Relaxed surfaces of HoInTl2S4 (R-3m)

Miller indices refer to the conventional cell with roughly a = 3.9 Å, c = 43.9 Å. A slab's termination, or an adsorbate's site, needn't be the most stable one. Unless it was free, the lattice is the bulk crystal's, which may come from another functional.

A (0001) slab (2 Ho, 2 In, 8 S and 4 Tl atoms), relaxed in r2SCAN+rVV10 with the first 6 atoms held:
16
Lattice="3.907 0 0 0 6.7671 0 0 0 30.2052" pbc="T T F"
S 0 0 12.941
S 1.953 3.384 12.941
Tl 1.953 1.128 15.197
Tl 0 4.511 15.197
S 0 2.256 17.448
S 1.953 5.639 17.448
Tl 0 6.678 8.057
S 1.953 1.113 9.906
S 0 4.518 9.942
Ho 0 2.272 11.427
Ho 1.953 5.627 11.435
In 0 6.753 18.848
In 1.953 3.406 18.885
S 1.953 1.153 20.307
S 0 4.504 20.276
Tl 0 2.307 22.182

A (01-18) slab (4 Ho, 4 In, 16 S and 8 Tl atoms), relaxed in r2SCAN+rVV10:
32
Lattice="3.907 0 0 0 17.3892 0 0 0 24.4741" pbc="T T F"
S 0 7.014 7.61
S 0 15.561 7.709
Tl 1.953 0.87 7.848
Tl 1.953 9.628 7.788
S 0 3.346 8.035
Ho 1.953 5.272 8.019
S 0 12.121 8.181
In 1.953 13.962 8.248
S 1.953 5.244 10.619
Tl 0 7.74 10.622
Tl 0 16.294 10.72
Ho 0 3.343 10.763
In 0 12.029 10.815
S 1.953 13.858 10.799
S 1.953 1.487 10.951
S 1.953 10.271 10.954
S 0 3.445 13.523
S 0 12.05 13.52
Ho 1.953 1.589 13.711
S 0 8.464 13.676
In 1.953 10.293 13.659
Tl 1.953 6.027 13.754
Tl 1.953 14.582 13.852
S 0 17.077 13.855
In 0 8.36 16.226
S 1.953 10.201 16.293
S 1.953 1.586 16.439
Ho 0 17.049 16.455
Tl 0 4.062 16.626
Tl 0 12.694 16.686
S 1.953 6.76 16.765
S 1.953 15.307 16.864

A (01-15) slab (8 Ho, 8 In, 32 S and 16 Tl atoms), relaxed in r2SCAN+rVV10 with the first 22 atoms held:
64
Lattice="7.814 0 0 1.9535 15.8989 0 0 0 27.9942" pbc="T T F"
S 1.953 8.088 12.127
S 5.86 8.088 12.127
Tl 3.907 5.579 12.382
Tl 7.814 5.579 12.382
S 1.953 3.074 12.638
S 5.86 3.074 12.638
In 3.907 1.349 13.189
In 7.814 1.349 13.189
S 3.907 15.522 13.741
S 7.814 15.522 13.741
Tl 1.953 13.017 13.997
Tl 5.86 13.017 13.997
S 3.907 10.508 14.252
S 7.814 10.508 14.252
Ho 1.953 8.698 14.771
Ho 5.86 8.698 14.771
S 3.907 6.888 15.291
S 7.814 6.888 15.291
Tl 1.953 4.379 15.545
Tl 5.86 4.379 15.545
S 3.907 1.874 15.801
S 7.814 1.874 15.801
Tl 5.857 15.027 7.375
S 3.942 12.919 7.868
S 7.774 12.919 7.868
Ho 1.951 11.308 8.554
Ho 5.859 11.253 8.575
S 3.881 9.383 8.901
S 7.834 9.383 8.9
Tl 1.961 6.912 9.152
Tl 5.865 6.88 9.154
S 3.907 4.224 9.422
S 7.807 4.236 9.411
In 1.944 2.718 10.148
In 5.865 2.713 10.148
S 3.905 0.871 10.433
S 7.814 0.901 10.501
Tl 3.866 14.336 10.675
Tl 7.847 14.336 10.674
S 1.954 11.728 11.109
S 5.861 11.72 11.124
Ho 3.906 9.898 11.583
Ho 7.814 9.898 11.583
In 1.953 0.152 16.315
In 5.861 0.152 16.315
S 5.86 14.241 16.73
S 1.953 14.263 16.716
Tl 3.943 11.679 17.313
Tl 7.777 11.679 17.315
S 5.861 9.15 17.502
S 1.957 9.172 17.546
Ho 3.912 7.281 17.84
Ho 7.812 7.285 17.839
S 1.952 5.595 18.459
S 5.865 5.594 18.467
Tl 3.906 3.112 18.806
Tl 7.815 3.143 18.811
S 1.975 0.603 18.903
S 5.841 0.603 18.903
In 1.955 14.743 19.205
In 5.863 14.677 19.221
S 3.855 13.272 20.107
S 7.873 13.271 20.107
Tl 1.958 11.199 20.661

A (0 1 -1 11) slab (8 Ho, 8 In, 32 S and 16 Tl atoms), relaxed in r2SCAN+rVV10 with the first 22 atoms held:
64
Lattice="3.907 0 0 0 38.7242 0 0 0 25.8161" pbc="T T F"
S 1.953 10.978 11.509
S 0 30.34 11.509
Ho 0 12.858 11.609
Ho 1.953 32.22 11.609
S 1.953 14.738 11.709
S 0 34.1 11.709
Tl 0 17.193 12.289
Tl 1.953 36.555 12.289
S 0 0.282 12.865
In 1.953 2.093 12.908
S 1.953 19.644 12.865
In 0 21.455 12.908
S 0 3.904 12.951
S 1.953 23.266 12.951
Tl 1.953 6.355 13.527
Tl 0 25.717 13.527
S 0 8.81 14.107
S 1.953 28.172 14.107
Ho 1.953 10.69 14.207
Ho 0 30.052 14.207
S 0 12.57 14.307
S 1.953 31.932 14.307
S 0 4.64 7.785
S 0 8.135 7.796
In 1.953 6.407 8.045
Tl 1.953 10.729 8.319
Tl 0 30.438 8.579
S 0 13.224 8.882
S 1.953 32.618 8.873
S 0 16.903 8.968
Tl 0 0.42 9.128
Ho 1.953 15.096 9.144
S 1.953 36.337 9.134
Ho 0 34.619 9.194
Tl 1.953 19.187 9.567
S 0 25.31 10.096
S 0 21.831 10.198
S 1.953 2.36 10.321
In 0 4.22 10.3
In 1.953 23.527 10.463
S 1.953 6.018 10.588
Tl 1.953 27.434 10.587
Tl 0 8.452 10.816
Tl 1.953 15.096 15
S 0 17.53 15.228
Tl 0 34.838 15.229
In 0 0.021 15.353
In 1.953 19.328 15.516
S 0 21.188 15.495
S 1.953 1.717 15.618
S 1.953 36.962 15.72
Tl 0 4.361 16.249
Ho 1.953 27.654 16.622
Ho 0 8.452 16.672
Tl 1.953 23.128 16.688
S 0 25.935 16.682
S 1.953 6.645 16.848
S 1.953 10.324 16.935
S 0 29.654 16.943
Tl 1.953 31.835 17.237
Tl 0 12.819 17.497
In 0 17.141 17.771
S 1.953 15.413 18.02
S 1.953 18.908 18.031

A (0001) slab (4 Ho, 4 In, 16 S and 8 Tl atoms), relaxed in r2SCAN+rVV10 with the first 18 atoms held:
32
Lattice="3.907 0 0 0 6.7671 0 0 0 45.0703" pbc="T T F"
Tl 1.953 1.128 15.197
Tl 0 4.511 15.197
S 0 2.256 17.448
S 1.953 5.639 17.448
In 0 0 18.866
In 1.953 3.384 18.866
S 1.953 1.128 20.284
S 0 4.511 20.284
Tl 0 2.256 22.535
Tl 1.953 5.639 22.535
S 0 0 24.791
S 1.953 3.384 24.791
Ho 1.953 1.128 26.299
Ho 0 4.511 26.299
S 0 2.256 27.806
S 1.953 5.639 27.806
Tl 0 0 30.062
Tl 1.953 3.384 30.062
Tl 0 6.67 8.048
S 1.953 1.102 9.895
S 0 4.53 9.949
Ho 0 2.272 11.408
Ho 1.953 5.628 11.448
S 0 0.029 12.946
S 1.953 3.357 12.93
S 1.953 1.106 32.306
S 0 4.536 32.308
In 0 2.279 33.73
In 1.953 5.626 33.72
S 1.953 3.371 35.125
S 0 0.034 35.173
Tl 1.953 1.188 37.045
